Relaxed surfaces of BiSe2 (R-3m)

Miller indices refer to the conventional cell with roughly a = 4.0 Å, c = 18.2 Å. A slab's termination, or an adsorbate's site, needn't be the most stable one. Unless it was free, the lattice is the bulk crystal's, which may come from another functional.

A (11-23) slab (8 Bi and 16 Se atoms), relaxed in r2SCAN+D4 with the first 10 atoms held:
24
Lattice="6.4361 0 0 1.2447 6.8204 0 0 0 29.1057" pbc="T T F"
Se 1.193 4.481 11.572
Se 3.999 6.318 12.382
Bi 5.191 3.751 12.926
Se 6.384 1.184 13.471
Se 2.754 3.021 14.281
Bi 3.947 0.454 14.825
Se 6.384 4.708 15.37
Se 2.754 6.545 16.179
Bi 3.947 3.978 16.724
Se 5.139 1.411 17.268
Bi 1.581 6.64 7.36
Se 2.467 4.179 7.647
Se 5.543 6.209 8.327
Bi 6.621 3.57 9.2
Se 1.269 0.912 9.66
Se 4.041 2.849 10.499
Bi 5.163 0.312 11.031
Bi 2.863 0.511 18.404
Se 1.467 2.884 18.502
Se 1.221 6.221 19.797
Se 4.776 3.946 20.43
Bi 2.088 3.867 20.882
Se 4.86 0.222 21.413
Se 5.422 2.39 22.104

A (11-23) slab (16 Bi and 32 Se atoms), relaxed in r2SCAN+D4 with the first 22 atoms held:
48
Lattice="6.4361 0 0 2.4895 13.6408 0 0 0 29.6502" pbc="T T F"
Bi 5.191 3.751 11.572
Bi 6.436 10.571 11.572
Se 6.384 1.184 12.117
Se 7.629 8.004 12.117
Se 2.754 3.021 12.926
Se 3.999 9.842 12.926
Bi 3.947 0.454 13.471
Bi 5.191 7.275 13.471
Se 6.384 4.708 14.015
Se 7.629 11.528 14.015
Se 2.754 6.545 14.825
Se 3.999 13.365 14.825
Bi 3.947 3.978 15.37
Bi 5.191 10.798 15.37
Se 5.139 1.411 15.914
Se 6.384 8.232 15.914
Se 1.509 3.248 16.724
Se 2.754 10.069 16.724
Bi 2.702 0.681 17.268
Bi 3.947 7.502 17.268
Se 5.139 4.935 17.813
Se 6.384 11.755 17.813
Se 7.535 12.799 6.912
Bi 2.007 10.488 7.865
Bi 1.137 3.303 8.143
Se 1.906 0.59 8.443
Se 4.967 2.956 8.502
Se 6.007 9.567 8.617
Se 3.212 7.446 8.688
Bi 5.563 0.24 9.444
Bi 6.959 7.117 9.637
Se 2.639 11.363 10.33
Se 2.931 0.039 10.483
Se 1.533 4.349 10.531
Se 4.235 6.569 10.598
Se 1.324 6.778 18.597
Bi 2.718 4.233 19.059
Bi 4.112 11.05 19.23
Se 2.959 13.538 19.227
Se 4.05 1.73 19.733
Se 4.366 8.084 20.25
Se 7.525 10.175 20.359
Bi 2.016 0.882 21.211
Se 6.971 3.249 21.162
Bi 1.561 7.329 21.209
Se 5.373 6.471 21.574
Se 5.967 11.39 21.556
Se 2.249 4.588 22.116

A (1 0 -1 10) slab (10 Bi and 20 Se atoms), relaxed in r2SCAN+D4 with the first 12 atoms held:
30
Lattice="4.0028 0 0 0 13.0231 0 0 0 29.8456" pbc="T T F"
Se 2.001 2.54 12.027
Se 0 8.848 12.419
Bi 0 0.72 13.022
Se 0 5.616 13.626
Se 2.001 11.924 14.017
Bi 2.001 3.796 14.621
Se 2.001 8.691 15.225
Se 0 1.976 15.616
Bi 0 6.872 16.22
Se 0 11.767 16.823
Se 2.001 5.052 17.215
Bi 2.001 9.947 17.819
Se 1.883 6.014 7.293
Se 3.864 8.963 7.937
Se 3.939 11.288 8.051
Bi 3.866 4.142 8.325
Se 1.889 2.382 9.619
Bi 1.832 7.416 9.627
Se 3.974 12.403 10.089
Se 3.861 5.575 10.557
Bi 2.001 10.552 11.652
Se 1.93 2.009 18.4
Se 0.06 8.07 19.058
Bi 3.963 13.01 19.405
Se 3.157 6.173 20.17
Se 1.968 11.339 20.456
Bi 1.843 3.299 20.71
Se 3.844 1.912 21.971
Se 0.972 8.695 22.726
Bi 3.004 6.907 22.781

A (11-26) slab (10 Bi and 20 Se atoms), relaxed in r2SCAN+D4 with the first 14 atoms held:
30
Lattice="6.933 0 0 2.311 7.2184 0 0 0 30.4046" pbc="T T F"
Se 4.622 6.432 11.516
Bi 5.778 3.889 12.226
Se 6.933 1.346 12.937
Se 8.089 5.322 13.182
Bi 2.311 2.779 13.892
Se 3.467 0.236 14.602
Se 4.622 4.212 14.847
Bi 5.778 1.669 15.557
Se 2.311 6.344 16.268
Se 1.156 3.103 16.513
Bi 2.311 0.559 17.223
Se 5.778 5.234 17.933
Se 4.622 1.993 18.178
Bi 8.089 6.668 18.888
Bi 0.217 0.208 7.38
Se 3.466 4.942 7.81
Se 2.479 1.432 7.92
Bi 5.752 6.259 9.054
Se 6.885 3.598 9.54
Se 5.913 0.453 9.79
Bi 2.248 4.946 10.562
Se 3.45 2.477 11.262
Se 2.267 3.946 19.735
Se 1.315 0.674 20.263
Bi 4.678 5.106 20.477
Se 5.717 2.869 21.767
Se 7.164 6.505 22.041
Bi 8.113 3.929 22.223
Se 0.246 0.188 22.459
Se 3.707 5.648 23.354

A (11-20) slab (16 Bi and 32 Se atoms), relaxed in r2SCAN+D4 with the first 18 atoms held:
48
Lattice="6.4361 0 0 1.4572 12.9414 0 0 0 30.4712" pbc="T T F"
Se 1.193 1.697 13.234
Bi 5.191 3.235 13.234
Se 2.754 4.774 13.234
Se 5.139 8.168 13.234
Bi 2.702 9.706 13.234
Se 6.701 11.244 13.234
Bi 0 0 15.236
Se 3.999 1.538 15.236
Se 6.384 4.932 15.236
Bi 3.947 6.471 15.236
Se 1.509 8.009 15.236
Se 3.895 11.403 15.236
Se 1.193 1.697 17.237
Bi 5.191 3.235 17.237
Se 2.754 4.774 17.237
Se 5.139 8.168 17.237
Bi 2.702 9.706 17.237
Se 6.701 11.244 17.237
Se 6.674 5.403 6.898
Bi 3.947 6.471 6.856
Se 1.219 7.538 6.898
Se 3.205 4.637 8.647
Se 4.688 8.304 8.647
Bi 5.675 3.516 9.079
Bi 2.218 9.426 9.079
Se 2.015 1.546 9.484
Se 5.878 11.396 9.484
Se 3.96 1.847 10.778
Se 3.933 11.094 10.778
Bi 0 0 11.223
Se 6.459 4.942 11.153
Se 1.434 8 11.153
Bi 3.947 6.471 11.31
Bi 0 0 19.161
Bi 3.947 6.471 19.248
Se 3.923 1.529 19.318
Se 3.97 11.412 19.318
Se 6.423 4.623 19.693
Se 1.47 8.318 19.693
Se 1.932 4.925 20.987
Se 5.962 8.016 20.987
Bi 4.707 2.955 21.392
Bi 3.186 9.986 21.392
Se 0.742 1.833 21.824
Se 7.152 11.108 21.824
Bi 0 0 23.615
Se 3.709 1.068 23.574
Se 4.184 11.874 23.574

A (01-15) slab (12 Bi and 24 Se atoms), relaxed in r2SCAN+D4 with the first 18 atoms held:
36
Lattice="8.0056 0 0 2.0014 8.3344 0 0 0 29.4506" pbc="T T F"
Se 2.001 6.372 11.755
Se 6.004 6.372 11.755
Bi 2.001 3.528 12.227
Bi 6.004 3.528 12.227
Se 2.001 0.685 12.698
Se 6.004 0.685 12.698
Se 4.003 3.969 14.254
Se 8.006 3.969 14.254
Bi 4.003 1.125 14.725
Bi 8.006 1.125 14.725
Se 2.001 6.616 15.197
Se 6.004 6.616 15.197
Se 2.001 1.566 16.752
Se 6.004 1.566 16.752
Bi 4.003 7.057 17.224
Bi 8.006 7.057 17.224
Se 4.003 4.213 17.695
Se 8.006 4.213 17.695
Bi 7.368 0.495 7.376
Se 1.958 6.256 7.487
Se 5.841 4.896 7.923
Se 1.407 1.325 9.048
Se 5.372 0.413 9.107
Se 4.3 3.817 9.334
Bi 7.913 6.128 9.677
Bi 3.919 6.504 9.801
Se 8.093 3.009 10.015
Se 5.917 7.576 19.436
Bi 2.085 4.081 19.65
Bi 6.097 4.457 19.774
Se 1.704 6.768 20.117
Se 6.637 1.837 20.344
Se 2.595 0.925 20.402
Se 8.169 5.689 21.528
Se 4.046 4.329 21.964
Bi 4.641 1.755 22.075

A (10-14) slab (6 Bi and 12 Se atoms), relaxed in r2SCAN+D4 with the first 9 atoms held:
18
Lattice="4.0028 0 0 0 7.5793 0 0 0 30.8094" pbc="T T F"
Se 2.001 6.298 12.59
Bi 0 4.228 12.725
Se 2.001 2.158 12.859
Se 0 0.832 15.337
Bi 2.001 6.342 15.472
Se 0 4.272 15.607
Se 2.001 2.946 18.085
Bi 0 0.877 18.219
Se 2.001 6.386 18.354
Se 2.001 5.763 6.703
Bi 0 7.493 7.191
Se 0 3.985 9.737
Se 0 7.335 9.858
Bi 2.001 2.027 10.142
Bi 2.001 3.583 20.657
Se 0 1.839 21.347
Se 2.001 6.981 22.709
Se 0 5.67 22.758

A (02-21) slab (9 Bi and 18 Se atoms), relaxed in r2SCAN+D4 with the first 15 atoms held:
27
Lattice="4.0028 0 0 -2.0014 12.0692 0 0 0 30.8926" pbc="T T F"
Se 0 1.272 11.586
Bi 0 5.537 11.996
Se 0 9.801 12.406
Se 2.001 7.141 13.311
Bi 2.001 11.405 13.721
Se 0 3.601 14.131
Se 2.001 0.94 15.036
Bi 2.001 5.205 15.446
Se 2.001 9.47 15.856
Se 0 6.809 16.761
Bi 0 11.074 17.172
Se 2.001 3.269 17.582
Se 0 0.608 18.487
Bi 0 4.873 18.897
Se 0 9.138 19.307
Se 0 3.342 7.094
Bi 2.001 4.914 7.972
Se 2.001 8.88 8.838
Se 0 7.643 9.401
Se 2.001 3.965 10.493
Bi 0 11.726 10.527
Se 2.001 6.445 20.399
Bi 2.001 10.752 20.366
Se 0 2.767 21.491
Se 2.001 1.53 22.054
Bi 2.001 5.496 22.921
Se 0 7.067 23.798

A (10-11) slab (5 Bi and 10 Se atoms), relaxed in r2SCAN+D4 with the first 6 atoms held:
15
Lattice="4.0028 0 0 -2.0014 6.117 0 0 0 30.6712" pbc="T T F"
Se 0 5.517 13.229
Bi 0 1.31 14.038
Se 2.001 3.219 14.848
Se 0 0.055 16.633
Bi 2.001 1.964 17.442
Se 0 3.874 18.252
Bi 2.001 5.937 7.198
Se 2.001 1.643 7.585
Se 2.001 4.756 9.526
Bi 2.001 0.576 10.708
Se 0 2.467 11.391
Se 2.001 0.855 20.139
Bi 0 2.688 20.791
Se 2.001 4.288 22.806
Se 0 0.372 23.183

A (11-26) slab (20 Bi and 40 Se atoms), relaxed in r2SCAN+D4 with the first 32 atoms held:
60
Lattice="8.5713 0 0 -1.0942 11.6773 0 0 0 31.3598" pbc="T T F"
Bi 4.833 2.394 11.516
Bi 0 8.233 11.516
Se 2.068 2.792 12.226
Se 5.806 8.631 12.226
Se -0.039 5.513 12.471
Se 3.7 11.352 12.471
Bi 2.029 0.073 13.182
Bi 5.767 5.912 13.182
Se 7.835 0.471 13.892
Se 3.003 6.31 13.892
Se 5.728 3.193 14.137
Se 0.896 9.031 14.137
Bi 2.963 3.591 14.847
Bi 6.702 9.429 14.847
Se 0.199 3.989 15.557
Se 3.937 9.828 15.557
Se 2.924 0.872 15.802
Se 6.663 6.71 15.802
Bi 0.16 1.27 16.513
Bi 3.898 7.109 16.513
Se 5.966 1.668 17.223
Se 1.133 7.507 17.223
Se 3.859 4.389 17.468
Se 7.598 10.228 17.468
Bi 1.094 4.788 18.178
Bi 4.833 10.626 18.178
Se 6.901 5.186 18.888
Se 2.068 11.025 18.888
Se 1.055 2.069 19.133
Se 4.794 7.907 19.133
Bi 6.862 2.467 19.844
Bi 2.029 8.306 19.844
Se 2.139 9.761 7.092
Se 0.053 9.772 7.983
Bi 6.836 1.035 8.252
Bi 2.223 6.661 8.327
Se -0.477 7.306 8.514
Se 4.262 1.54 8.724
Se 5.609 10.108 8.658
Se 1.775 4.135 8.889
Bi 3.119 10.478 9.881
Bi 7.806 4.578 10.019
Se 0.204 10.957 10.187
Se 4.987 5.088 10.506
Se 7.667 1.88 10.731
Se 2.836 7.71 10.731
Se 4.027 2.981 20.629
Se -0.807 8.828 20.629
Se 5.614 11.45 20.854
Se 1.825 5.581 21.173
Bi 3.888 0.283 21.341
Bi 7.481 6.06 21.479
Se 1.348 0.726 22.47
Se 7.432 3.32 22.636
Se 4.991 6.43 22.702
Se 2.505 9.232 22.846
Bi -0.194 9.877 23.033
Bi 4.858 3.826 23.108
Se 1.976 6.766 23.377
Se -0.11 6.777 24.268

A (10-17) slab (24 Bi and 48 Se atoms), relaxed in r2SCAN+D4 with the first 30 atoms held:
72
Lattice="10.2719 0 0 2.3397 11.7782 0 0 0 30.3003" pbc="T T F"
Se 5.427 3.003 12.042
Se 6.207 6.929 12.042
Se 6.987 10.855 12.042
Bi 3.12 1.421 12.736
Bi 3.9 5.347 12.736
Bi 4.679 9.273 12.736
Se 1.592 3.765 13.43
Se 2.372 7.691 13.43
Se 3.152 11.617 13.43
Se 7.767 0.498 14.109
Se 8.546 4.424 14.109
Se 9.326 8.35 14.109
Bi 6.239 2.842 14.803
Bi 7.019 6.768 14.803
Bi 7.799 10.694 14.803
Se 3.932 1.259 15.497
Se 4.712 5.185 15.497
Se 5.492 9.112 15.497
Se 0.614 1.918 16.176
Se 1.394 5.845 16.176
Se 2.174 9.771 16.176
Bi 8.579 0.336 16.87
Bi 9.359 4.262 16.87
Bi 10.139 8.188 16.87
Se 7.052 2.68 17.564
Se 7.832 6.606 17.564
Se 8.612 10.532 17.564
Se 3.734 3.339 18.243
Se 4.514 7.265 18.243
Se 5.294 11.191 18.243
Se 2.435 11.061 7.335
Se 10.665 4.284 7.544
Se 1.035 1.49 7.555
Se 2.02 5.962 7.637
Se 11.184 8.051 7.718
Se 4.356 9.794 7.746
Bi 7.74 2.487 8.45
Bi 8.541 6.418 8.503
Bi 9.264 10.399 8.565
Se 5.566 0.937 8.734
Se 6.39 4.737 8.743
Se 7.198 8.778 8.892
Se 2.264 1.459 9.588
Se 3.072 5.522 9.839
Se 3.907 9.123 9.955
Bi 10.994 3.864 10.764
Bi 11.618 7.818 10.817
Bi 12.588 11.692 10.814
Se 8.632 2.25 11.052
Se 9.323 6.155 11.133
Se 10.138 10.229 11.165
Bi 2.92 9.515 18.909
Bi 1.395 1.877 18.951
Bi 2.077 5.702 18.963
Se 10.153 4.127 19.683
Se 10.957 8.011 19.703
Se 9.269 0.199 19.885
Se 6.982 0.639 20.345
Se 7.113 4.721 20.533
Se 7.899 8.612 20.543
Bi 5.391 7.099 20.826
Bi 6.078 11.058 20.826
Bi 4.516 3.172 20.857
Se 2.327 1.585 21.724
Se 3.235 5.363 21.758
Se 4.075 9.504 21.758
Bi 7.032 0.633 23.048
Se 9.831 6.2 23.149
Bi 7.678 4.595 23.155
Bi 8.453 8.508 23.162
Se 9.109 2.306 23.266
Se 10.654 10.074 23.281

A (1 0 -1 10) slab (20 Bi and 40 Se atoms), relaxed in r2SCAN+D4 with the first 28 atoms held:
60
Lattice="8.0056 0 0 0 13.0231 0 0 0 30.841" pbc="T T F"
Se 2.001 2.54 12.027
Se 6.004 2.54 12.027
Se 0 8.848 12.419
Se 4.003 8.848 12.419
Bi 0 0.72 13.022
Bi 4.003 0.72 13.022
Se 0 5.616 13.626
Se 4.003 5.616 13.626
Se 2.001 11.924 14.017
Se 6.004 11.924 14.017
Bi 2.001 3.796 14.621
Bi 6.004 3.796 14.621
Se 2.001 8.691 15.225
Se 6.004 8.691 15.225
Se 0 1.976 15.616
Se 4.003 1.976 15.616
Bi 0 6.872 16.22
Bi 4.003 6.872 16.22
Se 0 11.767 16.823
Se 4.003 11.767 16.823
Se 2.001 5.052 17.215
Se 6.004 5.052 17.215
Bi 2.001 9.947 17.819
Bi 6.004 9.947 17.819
Se 2.001 1.82 18.422
Se 6.004 1.82 18.422
Se 0 8.128 18.814
Se 4.003 8.128 18.814
Se 0.991 6.264 7.329
Bi 5.951 4.831 7.829
Se 4.087 2.949 8.225
Se 1.976 9.73 8.43
Se 7.319 2.702 8.474
Se 2.012 12.074 8.667
Bi 1.687 4.143 8.84
Se 5.951 9.285 8.759
Bi 0.027 7.574 9.722
Bi 4 7.692 9.879
Se 3.876 12.567 10.049
Se 0.102 12.549 10.106
Se 5.963 5.776 10.447
Se 1.904 5.686 11.071
Bi 6.058 10.575 11.447
Bi 1.962 10.623 11.67
Bi 0.039 0.045 19.171
Bi 3.949 0.093 19.394
Se 0.097 4.981 19.77
Se 4.044 4.892 20.394
Se 1.899 11.141 20.735
Se 6.131 11.123 20.792
Bi 6.007 2.976 20.962
Bi 1.974 3.093 21.119
Bi 0.315 6.524 22.001
Se 4.056 1.383 22.082
Se 7.995 11.616 22.174
Se 0.025 0.938 22.411
Se 2.688 7.966 22.367
Se 5.92 7.718 22.616
Bi 4.056 5.837 23.012
Se 1.01 4.404 23.512
